Relaxed structures: In0.375Al0.625N/GaN on ZnO(0001)

Each layer is strained to the substrate's lattice, and an alloy is one quasirandom cell.

A superlattice of the two layers (Al16Ga24In8N48), relaxed in r2SCAN:
96
Lattice="6.456 0 0 -3.228 5.5911 0 0 0 31.3723" pbc="T T T"
N 0.026 1.715 0.663
N 1.765 4.747 0.705
N -1.728 4.756 0.662
N 3.238 1.867 0.754
Al 1.609 0.93 1.335
Al 4.88 0.954 1.308
In 0.003 3.728 1.286
Al 3.267 3.747 1.3
N 4.88 1.083 3.21
N 3.378 3.684 3.195
N 1.614 0.936 3.284
N -0.103 3.668 3.393
Al 3.26 1.887 3.803
Al 0 1.889 3.929
Al -1.599 4.65 3.913
In 1.653 4.674 3.951
N 3.239 1.894 5.665
N -1.499 4.587 5.82
N -0.002 2.021 5.859
N 1.509 4.589 6.068
In 1.644 0.94 6.595
Al -0.024 3.747 6.607
In 4.816 0.975 6.674
In 3.267 3.702 6.717
N -0.026 3.879 8.604
N 1.755 0.87 8.756
N 4.692 0.88 8.819
N 3.223 3.713 8.891
In 0.008 1.881 9.37
Al -1.612 4.68 9.362
Al 1.589 4.672 9.361
Al 3.213 1.849 9.45
N -1.734 4.744 11.26
N 1.719 4.728 11.288
N 3.209 1.851 11.369
N 0.005 1.71 11.485
Al 3.24 3.732 11.91
Al 1.611 0.908 12.01
Al 4.831 0.931 11.972
In -0.025 3.745 12.01
N 3.358 3.65 13.829
N 4.826 1.056 13.871
N 1.616 0.907 13.951
N -0.133 3.647 14.114
Al 3.234 1.863 14.513
Al -0.024 1.832 14.562
Al -1.641 4.641 14.584
In 1.648 4.658 14.599
N 3.215 1.858 16.449
N -0.021 1.829 16.48
N -1.652 4.648 16.492
N 1.602 4.646 16.712
Ga 1.601 0.922 17.131
Ga 4.82 0.944 17.185
Ga -0.043 3.695 17.157
Ga 3.23 3.696 17.195
N 1.607 0.923 19.108
N 4.827 0.936 19.141
N -0.025 3.707 19.124
N 3.228 3.705 19.147
Ga 1.599 4.646 19.729
Ga 3.214 1.85 19.771
Ga -0.007 1.852 19.758
Ga -1.622 4.651 19.758
N -0.002 1.854 21.72
N 3.22 1.854 21.729
N -1.618 4.655 21.72
N 1.607 4.651 21.703
Ga 4.839 0.92 22.34
Ga -0.002 3.721 22.34
Ga 3.221 3.723 22.339
Ga 1.608 0.923 22.352
N 1.614 0.926 24.312
N 4.846 0.926 24.304
N 0.002 3.723 24.303
N 3.229 3.726 24.303
Ga 0.001 1.862 24.932
Ga 3.232 1.861 24.922
Ga -1.61 4.652 24.932
Ga 1.615 4.654 24.932
N 0.006 1.868 26.897
N 3.237 1.865 26.88
N -1.604 4.656 26.898
N 1.619 4.658 26.897
Ga 1.628 0.936 27.504
Ga 4.845 0.934 27.512
Ga 0.01 3.728 27.539
Ga 3.235 3.722 27.514
N 1.638 0.943 29.456
N 4.844 0.94 29.472
N 0.015 3.733 29.52
N 3.238 3.721 29.473
Ga 0.018 1.84 30.091
Ga 3.236 1.865 30.132
Ga -1.624 4.684 30.091
Ga 1.651 4.679 30.113
